Relaxed crystal structures

Sb2S6O21 (P-1), relaxed in r2SCAN+rVV10:
{"group": "P-1", "cell": {"a": 6.625, "b": 9.602, "c": 12.171, "alpha": 87.77, "beta": 83.77, "gamma": 83.76}, "sites": [["Sb", "2i", 0.2111, 0.4078, 0.2856], ["Sb", "2i", 0.2356, 0.0819, 0.7435], ["S", "2i", 0.0876, 0.3231, 0.9243], ["S", "2i", 0.1096, 0.7005, 0.4563], ["S", "2i", 0.2863, 0.0247, 0.2078], ["S", "2i", 0.3464, 0.4357, 0.7556], ["S", "2i", 0.43, 0.8091, 0.9097], ["S", "2i", 0.4721, 0.7721, 0.5469], ["O", "2i", 0.0027, 0.2937, 0.4357], ["O", "2i", 0.0546, 0.3404, 0.0404], ["O", "2i", 0.0667, 0.6255, 0.1454], ["O", "2i", 0.0817, 0.8239, 0.3875], ["O", "2i", 0.0891, 0.5694, 0.4009], ["O", "2i", 0.1128, 0.9657, 0.1761], ["O", "2i", 0.175, 0.1752, 0.8983], ["O", "2i", 0.233, 0.5619, 0.7217], ["O", "2i", 0.2488, 0.1335, 0.288], ["O", "2i", 0.2721, 0.8993, 0.8556], ["O", "2i", 0.287, 0.4109, 0.8865], ["O", "2i", 0.299, 0.311, 0.7024], ["O", "2i", 0.3268, 0.8427, 0.6271], ["O", "2i", 0.351, 0.6752, 0.4737], ["O", "2i", 0.3795, 0.7828, 0.0239], ["O", "2i", 0.38, 0.092, 0.0929], ["O", "2i", 0.4095, 0.1442, 0.5287], ["O", "2i", 0.401, 0.3499, 0.4057], ["O", "2i", 0.4305, 0.562, 0.2495], ["O", "2i", 0.448, 0.9138, 0.2374], ["O", "2i", 0.489, 0.3111, 0.1561]]}

LiSbO3 (R3c), relaxed in r2SCAN+rVV10:
{"group": "R3c", "cell": {"a": 5.094, "c": 13.529}, "sites": [["Li", "6a", 0, 0, 0.285], ["Sb", "6a", 0, 0, -0.0006], ["O", "18b", 0.0386, 0.3481, 0.0739]]}

GeSb2O6 (P312), no spin, relaxed in r2SCAN+rVV10:
{"group": "P312", "cell": {"a": 5.117, "c": 4.857}, "sites": [["Ge", "1a", 0, 0, 0], ["Sb", "1c", "1/3", "2/3", 0], ["Sb", "1f", "2/3", "1/3", 0.5], ["O", "6l", 0.0281, 0.3214, 0.7809]]}

SbAsO3 (Pna21), relaxed in r2SCAN+rVV10:
{"group": "Pna2_1", "cell": {"a": 13.876, "b": 5.379, "c": 4.487}, "sites": [["As", "4a", 0.1007, 0.8402, 0.04], ["Sb", "4a", 0.3461, 0.913, 0.0596], ["O", "4a", 0.2093, 0.0129, 0.0894], ["O", "4a", 0.389, 0.258, 0.1561], ["O", "4a", 0.141, 0.5333, 0.1365]]}

SbAsO3 (Pnma), no spin, relaxed in r2SCAN+rVV10:
{"group": "Pnma", "cell": {"a": 13.959, "b": 5.481, "c": 4.592}, "sites": [["As", "4c", 0.0968, 0.25, 0.9435], ["Sb", "4c", 0.3413, 0.25, 0.9442], ["O", "4c", 0.2118, 0.25, 0.1204], ["O", "8d", 0.3894, 0.5064, 0.1989]]}

Sb2O3 (Cc), relaxed in r2SCAN+rVV10:
{"group": "Cc", "cell": {"a": 12.961, "b": 4.984, "c": 5.293, "beta": 107.75}, "sites": [["Sb", "4a", 0, 0.1976, 0], ["Sb", "4a", 0.2472, 0.2214, 0.7384], ["O", "4a", 0.1097, 0.0181, 0.7739], ["O", "4a", 0.307, 0.0983, 0.1109], ["O", "4a", 0.4217, 0.3874, 0.7829]]}

Sb2O3 (C2/c), no spin, relaxed in r2SCAN+rVV10:
{"group": "C2/c", "cell": {"a": 13.603, "b": 4.848, "c": 5.39, "beta": 115.41}, "sites": [["Sb", "8f", 0.1213, 0.2106, 0.5383], ["O", "4e", 0, 0.0334, 0.75], ["O", "8f", 0.1931, 0.902, 0.791]]}

Tl3SbS3 (R3m), no spin, relaxed in r2SCAN+rVV10:
{"group": "R3m", "cell": {"a": 9.525, "c": 7.389}, "sites": [["Sb", "3a", 0, 0, 0], ["S", "9b", 0.13, 0.87, 0.8416], ["Tl", "9b", 0.7947, 0.2053, 0.7639]]}

LiSb3O7 (Pc), relaxed in r2SCAN+rVV10:
{"group": "Pc", "cell": {"a": 9.577, "b": 4.962, "c": 5.387, "beta": 84.82}, "sites": [["Li", "2a", 0.542, 0.7416, 0.387], ["Sb", "2a", 0.0205, 0.2934, 0.9624], ["Sb", "2a", 0.3248, 0.248, 0.5217], ["Sb", "2a", 0.7133, 0.249, 0.4088], ["O", "2a", 0.1294, 0.4041, 0.6081], ["O", "2a", 0.9046, 0.4043, 0.3254], ["O", "2a", 0.2554, 0.0564, 0.2381], ["O", "2a", 0.7738, 0.0683, 0.7082], ["O", "2a", 0.376, 0.4315, 0.8265], ["O", "2a", 0.6509, 0.44, 0.1187], ["O", "2a", 0.5202, 0.1049, 0.4915]]}

Li3SbS4 (Pmn21), relaxed in rev-vdW-DF2:
{"group": "Pmn2_1", "cell": {"a": 7.947, "b": 6.832, "c": 6.417}, "sites": [["Sb", "2a", 0, 0.8284, 0], ["Li", "2a", 0, 0.1557, 0.4923], ["Li", "4b", 0.2461, 0.3268, 0.9976], ["S", "2a", 0, 0.8198, 0.3694], ["S", "2a", 0, 0.1539, 0.8749], ["S", "4b", 0.2564, 0.335, 0.3774]]}
